Relaxed structures: Pm-3m Ca3PN(110) on P-4m2 AlInP2(112) [zincblende (110)]

3 cells of Ca3PN(110) on 2 of AlInP2(112), with [1-11] along [11-1]; the film is strained by −1.4% and −1.7% in the plane and +0.9% along its normal. The learned potential PET-MAD placed the film on the substrate, for up to three pairs of terminations. DFT then relaxed up to 6 Å on each side of the interface, with the rest of the substrate held and the rest of the film rigid, and the same atoms of each slab alone.

The interface (18 Al, 63 Ca, 18 In, 21 N and 57 P atoms), relaxed in r2SCAN+rVV10:
177
Lattice="0 8.0216 0 -11.3126 0 0 0 0 56" pbc="T T F"
P -7.132 5.844 7.589
P -1.476 5.844 7.589
P -7.332 2.04 7.751
P -1.676 2.04 7.751
Al -6.079 3.911 8.314
Al -0.423 3.911 8.314
In -6.048 7.989 8.268
In -0.392 7.989 8.268
Al -8.498 1.945 9.812
Al -2.841 1.945 9.812
P -9.918 3.85 9.79
P -4.262 3.85 9.79
In -8.487 5.938 9.764
In -2.831 5.938 9.764
P -9.89 0.022 9.982
P -4.234 0.022 9.982
P -7.088 1.855 11.765
P -1.431 1.855 11.765
In -5.681 3.963 11.908
In -0.025 3.963 11.908
P -7.113 6.053 11.935
P -1.456 6.053 11.935
Al -5.671 7.956 11.899
Al -0.015 7.956 11.899
P -9.899 7.875 13.789
P -4.242 7.875 13.789
In -8.485 1.949 13.879
In -2.828 1.949 13.879
Al -8.485 5.96 13.879
Al -2.828 5.96 13.879
P -9.899 4.045 13.969
P -4.242 4.045 13.969
P -7.07 5.881 15.795
P -1.414 5.881 15.795
Al -5.656 3.966 15.885
Al 0 3.966 15.885
In -5.656 7.977 15.885
In 0 7.977 15.885
P -7.07 2.051 15.975
P -1.414 2.051 15.975
P -9.899 3.887 17.8
P -4.242 3.887 17.8
Al -8.485 1.972 17.89
Al -2.828 1.972 17.89
In -8.485 5.983 17.89
In -2.828 5.983 17.89
P -9.899 0.057 17.98
P -4.242 0.057 17.98
P -7.087 1.873 19.82
P -1.436 1.902 19.813
In -11.3 3.985 19.886
In -5.666 3.959 19.891
Al -5.659 7.989 19.93
Al -0.009 8.019 19.873
P -7.067 6.068 19.989
P -1.405 6.089 19.978
P -9.912 7.934 21.762
In -2.825 1.896 21.939
Al -2.835 6.014 21.881
Al -8.458 6.081 21.935
P -4.291 7.876 21.917
In -8.448 1.973 21.968
P -9.857 4.103 22.009
P -4.214 4.075 22
Al -0.476 3.911 23.308
Al -5.98 4.193 23.545
P -1.651 5.83 23.894
In -11.235 7.862 23.923
P -6.936 2.13 24.022
P -7.289 6.021 23.996
P -1.434 1.974 24.062
In -5.518 7.953 24.196
Ca -8.27 0.172 25.867
Ca -3.786 2.798 25.852
Ca -0.041 5.671 26.214
Ca -7.351 3.489 26.626
Ca -3.274 6.057 26.589
P -5.143 0.365 26.816
Ca -0.013 1.171 26.792
N -5.077 4.402 26.989
N -9.074 1.853 27.239
N -1.329 7.268 27.302
P -1.552 3.506 27.688
P -8.986 5.981 27.717
Ca -6.217 6.122 28.465
Ca -2.627 0.66 28.649
Ca -9.972 3.443 28.739
Ca -4.273 3.633 29.039
Ca -8.437 0.642 29.072
Ca -0.613 6.196 29.179
N -3.384 1.943 30.534
N -7.081 7.291 30.527
Ca -1.39 3.182 30.566
Ca -8.877 5.818 30.618
Ca -5.268 0.636 30.666
N -10.862 4.606 30.653
P -7.088 3.224 30.807
P -3.356 6.006 30.793
P -10.887 0.6 30.874
Ca -8.038 0.582 32.276
Ca -2.381 0.582 32.276
Ca -9.923 3.255 32.276
Ca -4.267 3.255 32.276
Ca -6.152 5.929 32.276
Ca -0.496 5.929 32.276
Ca -10.866 0.582 33.951
P -5.21 0.582 33.951
N -8.98 1.919 33.951
Ca -7.095 3.255 33.951
P -1.439 3.255 33.951
N -5.21 4.592 33.951
P -8.98 5.929 33.951
Ca -3.324 5.929 33.951
N -1.439 7.266 33.951
Ca -8.038 0.582 35.626
Ca -2.381 0.582 35.626
Ca -9.923 3.255 35.626
Ca -4.267 3.255 35.626
Ca -6.152 5.929 35.626
Ca -0.496 5.929 35.626
P -10.866 0.582 37.301
Ca -5.21 0.582 37.301
N -3.324 1.919 37.301
P -7.095 3.255 37.301
Ca -1.439 3.255 37.301
N -10.866 4.592 37.301
Ca -8.98 5.929 37.301
P -3.324 5.929 37.301
N -7.095 7.266 37.301
Ca -8.038 0.582 38.977
Ca -2.381 0.582 38.977
Ca -9.923 3.255 38.977
Ca -4.267 3.255 38.977
Ca -6.152 5.929 38.977
Ca -0.496 5.929 38.977
Ca -10.866 0.582 40.652
P -5.21 0.582 40.652
N -8.98 1.919 40.652
Ca -7.095 3.255 40.652
P -1.439 3.255 40.652
N -5.21 4.592 40.652
P -8.98 5.929 40.652
Ca -3.324 5.929 40.652
N -1.439 7.266 40.652
Ca -8.038 0.582 42.327
Ca -2.381 0.582 42.327
Ca -9.923 3.255 42.327
Ca -4.267 3.255 42.327
Ca -6.152 5.929 42.327
Ca -0.496 5.929 42.327
P -10.895 0.616 43.898
P -7.124 3.29 43.898
P -3.353 5.964 43.898
Ca -5.179 0.539 43.998
N -3.333 1.933 44.004
Ca -1.408 3.212 43.998
N -10.874 4.606 44.004
Ca -8.95 5.886 43.998
N -7.103 7.28 44.004
Ca -8.193 0.797 45.432
Ca -4.422 3.471 45.432
Ca -0.651 6.145 45.432
Ca -2.483 0.727 45.856
Ca -10.024 3.401 45.856
Ca -6.253 6.075 45.856
P -5.255 0.64 47.085
P -1.484 3.314 47.085
P -9.026 5.988 47.085
N -8.889 1.789 47.424
N -5.119 4.463 47.424
N -1.348 7.137 47.424
Ca -11.035 0.822 47.562
Ca -7.264 3.496 47.562
Ca -3.494 6.17 47.562
Ca -7.746 0.168 48.45
Ca -3.976 2.841 48.45
Ca -0.205 5.515 48.45

The strained slab of Pm-3m Ca3PN(110) alone (63 Ca, 21 N and 21 P atoms), relaxed in r2SCAN+rVV10:
105
Lattice="0 8.0216 0 -11.3126 0 0 0 0 35.84" pbc="T T F"
Ca -7.708 0.133 6.773
Ca -3.939 2.806 6.772
Ca -0.165 5.483 6.772
Ca -11.023 0.82 7.678
Ca -7.25 3.489 7.686
Ca -3.473 6.155 7.693
N -8.863 1.765 7.774
N -5.092 4.437 7.775
N -1.318 7.115 7.775
P -5.232 0.631 8.117
P -1.463 3.309 8.114
P -9.003 5.98 8.118
Ca -2.469 0.724 9.373
Ca -10.011 3.397 9.376
Ca -6.239 6.072 9.374
Ca -8.179 0.787 9.776
Ca -4.409 3.46 9.776
Ca -0.626 6.143 9.777
Ca -5.172 0.543 11.223
N -3.326 1.936 11.201
Ca -1.403 3.221 11.221
N -10.867 4.611 11.201
Ca -8.94 5.888 11.226
N -7.097 7.284 11.201
P -10.888 0.63 11.269
P -7.119 3.301 11.268
P -3.347 5.975 11.264
Ca -8.027 0.582 12.897
Ca -2.37 0.582 12.897
Ca -9.912 3.256 12.897
Ca -4.256 3.256 12.897
Ca -6.141 5.929 12.897
Ca -0.485 5.929 12.897
Ca -10.855 0.582 14.572
P -5.199 0.582 14.572
N -8.97 1.919 14.572
Ca -7.084 3.256 14.572
P -1.428 3.256 14.572
N -5.199 4.593 14.572
P -8.97 5.929 14.572
Ca -3.313 5.929 14.572
N -1.428 7.266 14.572
Ca -8.027 0.582 16.247
Ca -2.37 0.582 16.247
Ca -9.912 3.256 16.247
Ca -4.256 3.256 16.247
Ca -6.141 5.929 16.247
Ca -0.485 5.929 16.247
P -10.855 0.582 17.922
Ca -5.199 0.582 17.922
N -3.313 1.919 17.922
P -7.084 3.256 17.922
Ca -1.428 3.256 17.922
N -10.855 4.593 17.922
Ca -8.97 5.929 17.922
P -3.313 5.929 17.922
N -7.084 7.266 17.922
Ca -8.027 0.582 19.597
Ca -2.37 0.582 19.597
Ca -9.912 3.256 19.597
Ca -4.256 3.256 19.597
Ca -6.141 5.929 19.597
Ca -0.485 5.929 19.597
Ca -10.855 0.582 21.273
P -5.199 0.582 21.273
N -8.97 1.919 21.273
Ca -7.084 3.256 21.273
P -1.428 3.256 21.273
N -5.199 4.593 21.273
P -8.97 5.929 21.273
Ca -3.313 5.929 21.273
N -1.428 7.266 21.273
Ca -8.027 0.582 22.948
Ca -2.37 0.582 22.948
Ca -9.912 3.256 22.948
Ca -4.256 3.256 22.948
Ca -6.141 5.929 22.948
Ca -0.485 5.929 22.948
P -10.884 0.616 24.519
P -7.113 3.29 24.519
P -3.342 5.964 24.519
Ca -5.168 0.539 24.619
N -3.322 1.933 24.625
Ca -1.397 3.213 24.619
N -10.864 4.606 24.625
Ca -8.939 5.886 24.619
N -7.093 7.28 24.625
Ca -8.182 0.797 26.053
Ca -4.411 3.471 26.053
Ca -0.64 6.145 26.053
Ca -2.472 0.727 26.477
Ca -10.014 3.401 26.477
Ca -6.243 6.075 26.477
P -5.244 0.64 27.706
P -1.473 3.314 27.706
P -9.015 5.988 27.706
N -8.879 1.789 28.045
N -5.108 4.463 28.045
N -1.337 7.137 28.045
Ca -11.025 0.822 28.182
Ca -7.254 3.496 28.182
Ca -3.483 6.17 28.182
Ca -7.736 0.168 29.071
Ca -3.965 2.842 29.071
Ca -0.194 5.516 29.071
